Relaxed surfaces of YIrO5 (C2/c)

Miller indices refer to the conventional cell with roughly a = 9.0 Å, b = 6.5 Å, c = 7.5 Å, beta = 114.3°. A slab's termination, or an adsorbate's site, needn't be the most stable one. Unless it was free, the lattice is the bulk crystal's, which may come from another functional.

A (100) slab (4 Ir, 20 O and 4 Y atoms), relaxed in RPBE:
28
Lattice="6.5591 0 0 0 7.4971 0 0 0 23.0332" pbc="T T F"
O 0.032 0.057 7.578
O 6.527 3.806 7.578
O 2.094 0.073 9.28
O 5.854 1.764 9.334
Ir 6.479 3.565 9.29
O 4.465 3.822 9.28
O 0.705 5.513 9.334
Ir 0.08 7.313 9.29
O 1.859 3.251 9.468
O 4.701 7 9.468
Y 3.522 1.7 9.711
Y 3.038 5.449 9.711
O 0.176 0.064 11.103
O 6.383 3.812 11.103
O 3.456 1.851 11.931
O 3.104 5.6 11.931
Y 0.242 0.215 13.322
Y 6.317 3.963 13.322
O 1.421 2.412 13.566
O 5.138 6.161 13.566
O 2.574 0.151 13.699
Ir 3.36 2.099 13.743
O 3.985 3.899 13.699
Ir 3.199 5.848 13.743
O 5.374 1.842 13.754
O 1.185 5.59 13.754
O 3.312 1.858 15.455
O 3.247 5.606 15.455

A (100) slab with O added as an adsorbate (4 Ir, 21 O and 4 Y atoms), relaxed in RPBE with the first 16 atoms held:
29
Lattice="6.5591 0 0 0 7.4971 0 0 0 23.0332" pbc="T T F"
O 0.032 0.057 6.328
O 6.527 3.806 6.328
O 2.094 0.073 8.03
Ir 6.479 3.565 8.04
O 4.465 3.822 8.03
Ir 0.08 7.313 8.04
O 5.854 1.764 8.084
O 0.705 5.513 8.084
O 1.859 3.251 8.218
O 4.701 7 8.218
Y 3.522 1.7 8.461
Y 3.038 5.449 8.461
O 0.176 0.064 9.853
O 6.383 3.812 9.853
O 3.456 1.851 10.681
O 3.104 5.6 10.681
Y 0.185 0.125 12.146
O 1.324 2.428 12.108
Y 6.195 3.986 12.151
O 5.225 1.787 12.341
O 2.455 0.144 12.402
O 5.108 6.108 12.351
Ir 3.135 2.109 12.456
O 3.839 3.892 12.472
O 1.143 5.538 12.508
Ir 3.129 5.83 12.493
O 5.986 1.97 13.581
O 3.188 1.837 14.165
O 3.21 5.685 14.215

A (100) slab with Cl added as an adsorbate (1 Cl, 4 Ir, 20 O and 4 Y atoms), relaxed in RPBE with the first 16 atoms held:
29
Lattice="6.5591 0 0 0 7.4971 0 0 0 23.0332" pbc="T T F"
O 0.032 0.057 6.328
O 6.527 3.806 6.328
O 2.094 0.073 8.03
Ir 6.479 3.565 8.04
O 4.465 3.822 8.03
Ir 0.08 7.313 8.04
O 5.854 1.764 8.084
O 0.705 5.513 8.084
O 1.859 3.251 8.218
O 4.701 7 8.218
Y 3.522 1.7 8.461
Y 3.038 5.449 8.461
O 0.176 0.064 9.853
O 6.383 3.812 9.853
O 3.456 1.851 10.681
O 3.104 5.6 10.681
Y 6.308 3.948 12.09
O 5.103 6.156 12.346
O 2.606 0.147 12.395
Y 0.259 0.205 12.418
O 5.351 1.857 12.43
O 1.465 2.451 12.352
Ir 3.369 2.106 12.495
O 3.981 3.908 12.48
O 1.218 5.522 12.45
Ir 3.199 5.849 12.495
O 3.363 1.802 14.193
O 3.16 5.645 14.211
Cl 0.505 0.297 14.981

A (100) slab with Cl added as an adsorbate (1 Cl, 4 Ir, 20 O and 4 Y atoms), relaxed in RPBE with the first 16 atoms held:
29
Lattice="6.5591 0 0 0 7.4971 0 0 0 23.0332" pbc="T T F"
O 0.032 0.057 6.328
O 6.527 3.806 6.328
O 2.094 0.073 8.03
Ir 6.479 3.565 8.04
O 4.465 3.822 8.03
Ir 0.08 7.313 8.04
O 5.854 1.764 8.084
O 0.705 5.513 8.084
O 1.859 3.251 8.218
O 4.701 7 8.218
Y 3.522 1.7 8.461
Y 3.038 5.449 8.461
O 0.176 0.064 9.853
O 6.383 3.812 9.853
O 3.456 1.851 10.681
O 3.104 5.6 10.681
Y 0.269 0.062 12.118
Y 6.295 3.852 12.101
O 1.38 2.264 12.425
O 5.179 5.993 12.371
O 2.601 0.07 12.534
Ir 3.312 1.929 12.48
O 3.98 3.794 12.5
O 1.192 5.451 12.481
Ir 3.25 5.686 12.519
O 5.263 1.627 12.648
O 3.166 5.583 14.249
O 3.246 2.022 14.451
Cl 2.012 1.285 15.314

A (100) slab with H added as an adsorbate (1 H, 4 Ir, 20 O and 4 Y atoms), relaxed in RPBE with the first 16 atoms held:
29
Lattice="6.5591 0 0 0 7.4971 0 0 0 23.0332" pbc="T T F"
O 0.032 0.057 6.328
O 6.527 3.806 6.328
O 2.094 0.073 8.03
Ir 6.479 3.565 8.04
O 4.465 3.822 8.03
Ir 0.08 7.313 8.04
O 5.854 1.764 8.084
O 0.705 5.513 8.084
O 1.859 3.251 8.218
O 4.701 7 8.218
Y 3.522 1.7 8.461
Y 3.038 5.449 8.461
O 0.176 0.064 9.853
O 6.383 3.812 9.853
O 3.456 1.851 10.681
O 3.104 5.6 10.681
Y 0.259 0.052 12.086
Y 6.285 3.838 12.102
O 1.403 2.267 12.429
O 5.184 5.974 12.358
O 2.581 0.066 12.516
O 5.298 1.643 12.543
Ir 3.314 1.933 12.487
O 1.205 5.422 12.5
Ir 3.244 5.676 12.526
O 3.96 3.797 12.565
O 3.191 5.687 14.266
O 3.343 1.903 14.427
H 3.055 1.031 14.757

A (100) slab (4 Ir, 20 O and 4 Y atoms), relaxed in RPBE with the first 16 atoms held:
28
Lattice="6.5591 0 0 0 7.4971 0 0 0 23.0332" pbc="T T F"
O 0.032 0.057 6.328
O 6.527 3.806 6.328
O 2.094 0.073 8.03
Ir 6.479 3.565 8.04
O 4.465 3.822 8.03
Ir 0.08 7.313 8.04
O 5.854 1.764 8.084
O 0.705 5.513 8.084
O 1.859 3.251 8.218
O 4.701 7 8.218
Y 3.522 1.7 8.461
Y 3.038 5.449 8.461
O 0.176 0.064 9.853
O 6.383 3.812 9.853
O 3.456 1.851 10.681
O 3.104 5.6 10.681
Y 6.317 3.692 12.083
Y 0.258 7.441 12.082
O 1.335 2.085 12.326
O 5.23 5.835 12.33
O 5.295 1.508 12.509
Ir 3.274 1.778 12.503
O 3.983 3.716 12.453
O 1.266 5.262 12.503
Ir 3.296 5.527 12.501
O 2.589 7.465 12.45
O 3.301 1.945 14.225
O 3.247 5.689 14.223
